Relaxed structures from a DFT study of the 1/2⟨111⟩ 71° mixed dislocation in Mo (Im-3m)

They can include metastable forms and reference structures, such as a clean host or a free molecule. Learned potentials proposed many of the starting structures, and made any amorphous part.

A clean dipole's atoms and cell (Mo203), relaxed in PBEsol:
203
Lattice="37.2057 0 -0.4518 1.2365 31.0146 0.4354 0 0 2.7105" pbc="T T T"
Mo 36.503 13.11 -0.17
Mo 32.738 15.192 -0.154
Mo 25.064 1.937 -0.148
Mo 32.926 1.933 -0.082
Mo 28.992 4.07 -0.117
Mo 36.82 4.25 -0.085
Mo 21.18 4.267 -0.143
Mo 25.129 6.333 -0.12
Mo 32.86 6.316 -0.111
Mo 17.371 6.608 -0.11
Mo 28.992 8.49 -0.116
Mo 36.647 8.634 -0.126
Mo 21.357 8.67 -0.1
Mo 32.788 10.741 -0.127
Mo 25.204 10.775 -0.1
Mo 28.991 12.929 -0.114
Mo 21.506 13.174 -0.054
Mo 25.256 15.262 -0.066
Mo 13.905 9.036 0.001
Mo 17.725 11.089 -0.047
Mo 14.124 13.567 0.038
Mo 17.855 15.637 0.019
Mo 21.602 17.72 0.013
Mo 25.364 19.785 -0.009
Mo 10.41 11.467 0.112
Mo 10.4 15.874 0.106
Mo 21.81 22.249 0.071
Mo 25.914 24.301 0.098
Mo 22.092 26.64 0.133
Mo 6.924 9.01 0.229
Mo 6.688 13.536 0.182
Mo 2.95 15.581 0.201
Mo 26.207 28.593 0.22
Mo 22.271 30.952 0.219
Mo 3.434 6.583 0.337
Mo 3.089 11.046 0.273
Mo 30.235 26.26 0.323
Mo 30.23 30.675 0.32
Mo 3.692 2.278 0.429
Mo 7.633 4.642 0.438
Mo 34.261 28.601 0.422
Mo 38.205 30.952 0.424
Mo 7.769 0.3 0.521
Mo 34.562 24.32 0.545
Mo 15.705 0.193 0.643
Mo 11.747 2.535 0.605
Mo 19.779 2.158 0.72
Mo 15.888 4.507 0.738
Mo 11.963 6.821 0.709
Mo 35.222 15.301 0.719
Mo 35.098 19.82 0.652
Mo 31.366 21.813 0.748
Mo 27.685 1.873 0.775
Mo 35.568 2.031 0.843
Mo 31.591 4.093 0.798
Mo 23.793 4.17 0.768
Mo 27.705 6.286 0.785
Mo 35.444 6.386 0.795
Mo 19.969 6.503 0.787
Mo 31.546 8.502 0.785
Mo 23.895 8.584 0.795
Mo 16.336 8.886 0.842
Mo 27.727 10.72 0.792
Mo 35.309 10.815 0.765
Mo 20.198 10.967 0.832
Mo 31.504 12.939 0.775
Mo 23.986 13.062 0.827
Mo 27.742 15.172 0.809
Mo 31.481 17.376 0.753
Mo 27.793 19.628 0.838
Mo 16.581 13.432 0.902
Mo 20.32 15.509 0.895
Mo 24.059 17.586 0.887
Mo 24.305 22.132 0.948
Mo 5.072 28.987 0.947
Mo 9.274 9.205 1.042
Mo 12.848 11.39 0.952
Mo 9.16 13.642 1.036
Mo 12.899 15.846 0.981
Mo 16.654 17.956 0.962
Mo 9.136 18.08 1.015
Mo 20.443 20.052 0.958
Mo 5.331 20.204 1.025
Mo 12.914 20.298 0.997
Mo 1.457 22.284 1.022
Mo 16.745 22.435 0.994
Mo 9.095 22.516 1.004
Mo 20.672 24.515 1.003
Mo 5.196 24.632 0.994
Mo 12.936 24.732 1.004
Mo 1.182 26.657 0.961
Mo 16.847 26.849 1.022
Mo 9.049 26.926 0.992
Mo 12.956 29.145 1.014
Mo 5.542 11.198 1.138
Mo 5.419 15.718 1.07
Mo 1.664 17.776 1.082
Mo 28.677 24.197 1.081
Mo 24.753 26.512 1.052
Mo 20.862 28.861 1.069
Mo 24.936 30.825 1.146
Mo 6.079 6.699 1.244
Mo 1.978 8.735 1.219
Mo 1.77 13.242 1.159
Mo 28.894 28.483 1.185
Mo 2.253 4.361 1.28
Mo 32.871 30.719 1.268
Mo 2.436 0.066 1.365
Mo 6.379 2.417 1.368
Mo 33.007 26.376 1.351
Mo 36.948 28.74 1.36
Mo 10.411 0.344 1.469
Mo 10.405 4.758 1.466
Mo 37.551 19.973 1.516
Mo 37.207 24.435 1.452
Mo 18.369 0.067 1.57
Mo 22.428 2.039 1.64
Mo 14.434 2.425 1.569
Mo 37.691 15.437 1.589
Mo 33.953 17.482 1.607
Mo 33.717 22.008 1.561
Mo 30.301 1.872 1.703
Mo 26.396 4.1 1.68
Mo 34.199 4.157 1.713
Mo 18.549 4.379 1.657
Mo 30.28 6.28 1.692
Mo 22.552 6.41 1.688
Mo 14.726 6.717 1.692
Mo 26.441 8.519 1.694
Mo 34.099 8.553 1.686
Mo 18.83 8.77 1.719
Mo 30.257 10.707 1.687
Mo 22.693 10.862 1.719
Mo 26.482 12.975 1.71
Mo 34.011 13.005 1.66
Mo 30.241 15.144 1.683
Mo 30.231 19.551 1.678
Mo 15.277 11.233 1.798
Mo 19.039 13.298 1.777
Mo 22.785 15.382 1.771
Mo 26.517 17.452 1.752
Mo 19.135 17.844 1.844
Mo 22.916 19.93 1.836
Mo 26.736 21.982 1.788
Mo 11.562 9.219 1.891
Mo 11.65 13.653 1.893
Mo 7.902 15.826 1.943
Mo 15.384 15.756 1.855
Mo 11.649 18.09 1.903
Mo 15.437 20.243 1.89
Mo 7.852 20.277 1.917
Mo 19.284 22.349 1.889
Mo 3.993 22.384 1.916
Mo 11.648 22.528 1.906
Mo 23.269 24.411 1.9
Mo 7.781 24.702 1.9
Mo 15.511 24.686 1.909
Mo 3.821 26.768 1.874
Mo 19.46 26.752 1.932
Mo 11.648 26.948 1.906
Mo 7.714 29.086 1.871
Mo 15.577 29.082 1.938
Mo 7.973 11.368 1.983
Mo 4.23 13.387 2.03
Mo 4.138 17.908 1.959
Mo 27.464 26.365 2.005
Mo 23.527 28.73 1.992
Mo 0.83 6.478 2.149
Mo 4.482 8.855 2.098
Mo 0.609 10.918 2.105
Mo 27.591 30.717 2.084
Mo 1.02 2.149 2.216
Mo 4.919 4.491 2.198
Mo 8.833 6.815 2.218
Mo 31.571 28.487 2.169
Mo 35.532 30.826 2.206
Mo 5.109 0.192 2.294
Mo 9.069 2.531 2.331
Mo 31.807 24.203 2.282
Mo 35.722 26.528 2.301
Mo 13.05 0.301 2.416
Mo 36.159 22.163 2.402
Mo 17.114 2.288 2.508
Mo 13.176 4.653 2.495
Mo 36.41 17.631 2.469
Mo 32.668 19.65 2.517
Mo 28.991 17.365 2.607
Mo 29.079 21.799 2.609
Mo 2.414 28.869 2.736
Mo 6.629 18.014 2.84
Mo 14.158 18.043 2.79
Mo 2.826 20.1 2.846
Mo 17.947 20.157 2.78
Mo 10.383 20.311 2.813
Mo 6.541 22.465 2.814
Mo 14.199 22.499 2.806
Mo 2.604 24.54 2.802
Mo 18.088 24.609 2.812
Mo 10.361 24.738 2.808
Mo 6.441 26.861 2.787
Mo 14.244 26.919 2.82
Mo 10.339 29.146 2.797
Mo 18.212 28.98 2.86

A clean dipole's atoms and cell (Mo203), relaxed in PBEsol:
203
Lattice="37.2045 0 -0.4518 1.3336 31.0156 0.4696 0 0 2.7105" pbc="T T T"
Mo 17.951 2.154 -0.178
Mo 37.185 13.239 -0.179
Mo 25.858 1.869 -0.12
Mo 33.742 2.031 -0.054
Mo 29.771 4.092 -0.096
Mo 21.973 4.164 -0.127
Mo 25.891 6.282 -0.107
Mo 33.631 6.386 -0.098
Mo 18.155 6.498 -0.106
Mo 29.74 8.501 -0.106
Mo 22.089 8.578 -0.096
Mo 37.38 8.733 -0.123
Mo 25.928 10.716 -0.097
Mo 33.511 10.814 -0.124
Mo 29.712 12.937 -0.113
Mo 22.194 13.056 -0.06
Mo 11.057 11.394 0.067
Mo 7.486 9.194 0.154
Mo 7.371 13.637 0.153
Mo 26.95 24.196 0.223
Mo 23.01 26.504 0.182
Mo 4.26 6.693 0.349
Mo 3.75 11.19 0.251
Mo 27.156 28.479 0.322
Mo 23.201 30.819 0.282
Mo 0.432 4.359 0.384
Mo 31.137 30.72 0.405
Mo 0.603 0.062 0.463
Mo 4.55 2.41 0.465
Mo 31.266 26.38 0.485
Mo 35.208 28.741 0.492
Mo 8.576 0.339 0.563
Mo 8.573 4.753 0.561
Mo 35.775 19.973 0.636
Mo 35.452 24.433 0.577
Mo 16.536 0.064 0.668
Mo 20.602 2.033 0.743
Mo 12.604 2.425 0.666
Mo 35.904 15.437 0.704
Mo 32.17 17.485 0.722
Mo 31.939 22.015 0.677
Mo 28.475 1.871 0.808
Mo 24.576 4.095 0.786
Mo 32.379 4.157 0.819
Mo 16.726 4.376 0.761
Mo 28.466 6.278 0.799
Mo 20.739 6.403 0.795
Mo 36.223 6.477 0.805
Mo 12.903 6.717 0.795
Mo 24.635 8.514 0.803
Mo 32.293 8.553 0.795
Mo 17.027 8.766 0.829
Mo 28.458 10.705 0.798
Mo 20.895 10.856 0.83
Mo 36.017 10.917 0.765
Mo 24.69 12.969 0.822
Mo 32.219 13.005 0.772
Mo 28.455 15.142 0.797
Mo 28.452 19.55 0.794
Mo 36.399 2.147 0.866
Mo 13.485 11.237 0.913
Mo 17.249 13.296 0.891
Mo 20.999 15.376 0.885
Mo 24.735 17.443 0.866
Mo 24.958 21.968 0.902
Mo 9.775 9.222 1.004
Mo 9.861 13.652 1.009
Mo 13.601 15.757 0.973
Mo 17.356 17.842 0.962
Mo 9.872 18.087 1.022
Mo 21.14 19.923 0.955
Mo 13.666 20.242 1.011
Mo 6.082 20.273 1.038
Mo 17.52 22.348 1.011
Mo 2.229 22.379 1.038
Mo 9.885 22.526 1.028
Mo 21.517 24.407 1.024
Mo 6.025 24.698 1.024
Mo 13.756 24.685 1.033
Mo 2.072 26.764 1.001
Mo 9.899 26.945 1.032
Mo 5.972 29.08 0.999
Mo 6.182 11.358 1.098
Mo 2.442 13.381 1.145
Mo 6.119 15.821 1.06
Mo 2.36 17.904 1.078
Mo 25.725 26.357 1.141
Mo 17.712 26.751 1.059
Mo 21.788 28.724 1.124
Mo 13.834 29.081 1.065
Mo 2.682 8.85 1.208
Mo 25.856 30.712 1.221
Mo 3.095 4.484 1.3
Mo 7.005 6.811 1.314
Mo 29.834 28.489 1.305
Mo 33.798 30.828 1.342
Mo 3.275 0.185 1.39
Mo 7.239 2.524 1.427
Mo 30.07 24.203 1.418
Mo 33.977 26.529 1.431
Mo 37.878 28.867 1.414
Mo 11.216 0.3 1.511
Mo 34.389 22.164 1.523
Mo 38.054 24.537 1.475
Mo 15.284 2.288 1.607
Mo 11.348 4.654 1.591
Mo 34.628 17.633 1.586
Mo 30.888 19.656 1.633
Mo 23.237 1.931 1.666
Mo 31.1 1.933 1.732
Mo 27.172 4.067 1.7
Mo 35 4.249 1.731
Mo 19.36 4.261 1.672
Mo 23.316 6.327 1.698
Mo 31.047 6.316 1.707
Mo 15.555 6.605 1.707
Mo 27.186 8.487 1.703
Mo 34.842 8.634 1.693
Mo 19.551 8.664 1.72
Mo 30.989 10.74 1.694
Mo 23.405 10.77 1.721
Mo 27.199 12.925 1.709
Mo 34.711 13.11 1.653
Mo 30.952 15.193 1.671
Mo 27.21 17.36 1.722
Mo 27.294 21.789 1.727
Mo 12.112 9.043 1.829
Mo 15.931 11.088 1.776
Mo 19.714 13.169 1.769
Mo 23.47 15.255 1.758
Mo 16.071 15.636 1.846
Mo 19.822 17.715 1.84
Mo 23.585 19.774 1.818
Mo 8.619 11.463 1.937
Mo 12.335 13.568 1.865
Mo 8.616 15.871 1.935
Mo 12.381 18.042 1.909
Mo 16.176 20.156 1.901
Mo 8.613 20.308 1.933
Mo 20.044 22.246 1.902
Mo 4.778 22.46 1.936
Mo 12.436 22.498 1.928
Mo 24.169 24.295 1.936
Mo 16.333 24.608 1.936
Mo 8.605 24.735 1.932
Mo 4.693 26.857 1.913
Mo 12.496 26.917 1.945
Mo 8.597 29.142 1.924
Mo 4.9 13.529 2.009
Mo 1.166 15.577 2.027
Mo 4.851 18.009 1.959
Mo 1.053 20.096 1.966
Mo 20.346 26.636 1.971
Mo 16.47 28.979 1.989
Mo 5.13 8.999 2.054
Mo 1.295 11.041 2.096
Mo 24.469 28.586 2.066
Mo 20.536 30.947 2.064
Mo 1.865 2.273 2.239
Mo 5.807 4.634 2.247
Mo 1.62 6.581 2.154
Mo 28.499 26.26 2.171
Mo 28.496 30.674 2.168
Mo 5.935 0.293 2.327
Mo 36.64 26.655 2.348
Mo 32.523 28.604 2.267
Mo 36.469 30.952 2.269
Mo 13.871 0.193 2.45
Mo 9.916 2.533 2.41
Mo 36.896 22.281 2.403
Mo 32.812 24.321 2.383
Mo 14.062 4.508 2.55
Mo 10.125 6.815 2.51
Mo 33.435 15.302 2.544
Mo 37.089 17.774 2.459
Mo 33.32 19.824 2.48
Mo 25.956 15.167 2.633
Mo 29.699 17.376 2.579
Mo 29.583 21.821 2.577
Mo 14.536 8.886 2.664
Mo 18.401 10.963 2.654
Mo 14.793 13.433 2.728
Mo 18.535 15.506 2.721
Mo 22.277 17.578 2.714
Mo 26.013 19.617 2.664
Mo 11.115 15.845 2.809
Mo 14.876 17.955 2.792
Mo 7.359 18.076 2.844
Mo 18.669 20.049 2.788
Mo 11.143 20.296 2.829
Mo 22.535 22.125 2.777
Mo 14.982 22.434 2.827
Mo 7.331 22.512 2.837
Mo 18.917 24.514 2.837
Mo 3.44 24.627 2.829
Mo 11.18 24.73 2.839
Mo 7.3 26.921 2.828
Mo 3.33 28.982 2.786
Mo 3.635 15.712 2.898
Mo 3.56 20.199 2.856
Mo 15.098 26.848 2.858
Mo 19.121 28.858 2.91
Mo 11.213 29.143 2.852
